Relaxed surfaces of Na2Sr3LaSi5Zn4Cu (P63mc)

Miller indices refer to the conventional cell with roughly a = 4.3 Å, c = 45.1 Å. A slab's termination, or an adsorbate's site, needn't be the most stable one. Unless it was free, the lattice is the bulk crystal's, which may come from another functional.

A (11-22) slab (10 Cu, 10 La, 20 Na, 50 Si, 30 Sr and 40 Zn atoms), relaxed in r2SCAN+rVV10 with the first 58 atoms held:
160
Lattice="7.4022 0 0 0 45.3764 0 0 0 26.0651" pbc="T T F"
Sr 2.467 3.472 11.23
Sr 1.234 26.16 11.23
Si 0 5.688 11.44
Zn 4.935 5.692 11.44
Si 3.701 28.376 11.44
Zn 6.169 28.381 11.44
Sr 2.467 7.927 11.652
Sr 1.234 30.616 11.652
Si 4.935 10.139 11.861
Zn 0 10.164 11.863
Si 6.169 32.828 11.861
Zn 3.701 32.852 11.863
Sr 2.467 12.4 12.075
Sr 1.234 35.088 12.075
Cu 4.935 14.548 12.278
Si 0 14.591 12.282
Cu 6.169 37.236 12.278
Si 3.701 37.279 12.282
La 2.467 16.475 12.46
La 1.234 39.163 12.46
Zn 0 18.644 12.665
Si 4.935 18.645 12.665
Zn 3.701 41.332 12.665
Si 6.169 41.333 12.665
Na 2.467 20.358 12.828
Na 1.234 43.046 12.828
Na 4.935 22.087 12.991
Na 6.169 44.775 12.991
Zn 3.701 1.029 13.145
Si 1.234 1.056 13.148
Zn 0 23.717 13.145
Si 2.467 23.745 13.148
Sr 6.169 3.27 13.357
Sr 4.935 25.958 13.357
Zn 1.234 5.491 13.567
Si 3.701 5.487 13.567
Si 0 28.175 13.567
Zn 2.467 28.179 13.567
Sr 6.169 7.726 13.779
Sr 4.935 30.414 13.779
Si 1.234 9.938 13.988
Zn 3.701 9.962 13.99
Si 2.467 32.626 13.988
Zn 0 32.651 13.99
Sr 6.169 12.199 14.202
Sr 4.935 34.887 14.202
Cu 1.234 14.347 14.405
Si 3.701 14.389 14.409
Cu 2.467 37.035 14.405
Si 0 37.078 14.409
La 6.169 16.274 14.588
La 4.935 38.962 14.588
Si 1.234 18.444 14.793
Zn 3.701 18.443 14.793
Zn 0 41.131 14.793
Si 2.467 41.132 14.793
Na 6.169 20.157 14.955
Na 4.935 42.845 14.955
Sr 2.217 12.828 7.93
Sr 1.484 35.516 7.93
Si 0.066 15.121 8.083
Na 2.29 20.955 8.087
Si 3.635 37.809 8.083
Na 1.411 43.643 8.087
Na 5.094 22.397 8.229
Na 6.009 45.085 8.229
Cu 5.16 14.856 8.342
La 2.492 16.891 8.28
Si 4.733 19.134 8.319
Cu 5.943 37.544 8.342
La 1.209 39.579 8.28
Si 6.37 41.822 8.319
Zn 7.053 19.035 8.627
Zn 4.051 41.723 8.627
Si 1.057 1.363 8.738
Si 2.644 24.052 8.738
Sr 6.163 3.635 9.053
Sr 4.94 26.323 9.053
Zn 3.333 1.302 9.151
Zn 0.368 23.99 9.151
Si 3.908 5.919 9.27
Si 7.196 28.608 9.27
Sr 6.178 8.12 9.485
Sr 4.925 30.808 9.485
Zn 1.593 5.871 9.566
Zn 2.109 28.559 9.566
Si 1.112 10.391 9.667
Si 2.589 33.079 9.667
Zn 3.442 10.344 9.975
Sr 6.192 12.596 9.978
Zn 0.259 33.033 9.975
Sr 4.912 35.284 9.978
Si 3.626 14.736 10.137
Si 0.075 37.425 10.137
Cu 1.204 14.769 10.204
Cu 2.497 37.457 10.204
La 6.139 16.691 10.406
La 4.964 39.379 10.406
Si 1.254 18.875 10.476
Zn 3.724 18.939 10.512
Si 2.447 41.563 10.476
Zn 7.379 41.628 10.512
Na 6.04 20.716 10.68
Na 5.064 43.404 10.68
Si 4.964 1.206 10.94
Na 1.371 22.092 10.871
Si 6.14 23.895 10.94
Na 2.33 44.781 10.871
Zn 0.045 1.173 10.96
Zn 3.656 23.861 10.96
Na 1.389 21.704 15.082
Na 2.313 44.392 15.082
Zn 0.037 0.779 15.319
Si 4.945 0.791 15.32
Zn 3.664 23.467 15.319
Si 6.159 23.479 15.32
Sr 2.565 7.492 15.546
Sr 1.136 30.18 15.546
Sr 2.381 3.175 15.638
Sr 1.32 25.864 15.638
Zn 4.911 5.286 15.709
Si 7.374 5.342 15.729
Si 3.729 28.03 15.729
Zn 6.192 27.975 15.709
Si 4.998 9.788 16.112
Si 6.105 32.476 16.112
Zn 0.07 9.514 16.226
Cu 5.223 14.128 16.234
Zn 3.631 32.202 16.226
Cu 5.88 36.816 16.234
Sr 2.368 12.015 16.369
Sr 1.333 34.704 16.369
Si 0.141 14.368 16.532
Si 3.56 37.057 16.532
La 2.538 16.11 16.659
Zn 7.1 18.205 16.732
La 1.164 38.799 16.659
Zn 4.003 40.893 16.732
Si 4.758 18.304 16.988
Si 6.345 40.992 16.988
Zn 3.312 0.583 17.092
Zn 0.39 23.271 17.092
Si 1.035 0.528 17.529
Si 2.666 23.217 17.529
Sr 6.171 2.888 17.64
Na 2.324 20.05 17.606
Na 5.122 21.506 17.631
Sr 4.933 25.576 17.64
Na 1.377 42.738 17.606
Na 5.981 44.194 17.631
Si 3.823 5.029 17.824
Zn 1.617 6.009 17.804
Zn 3.358 9.339 17.794
Si 7.28 27.717 17.824
Zn 2.084 28.697 17.804
Zn 0.343 32.028 17.794
Sr 5.925 7.309 18.136
Sr 5.178 29.997 18.136
Si 1.225 8.578 18.27
Si 2.476 31.267 18.27
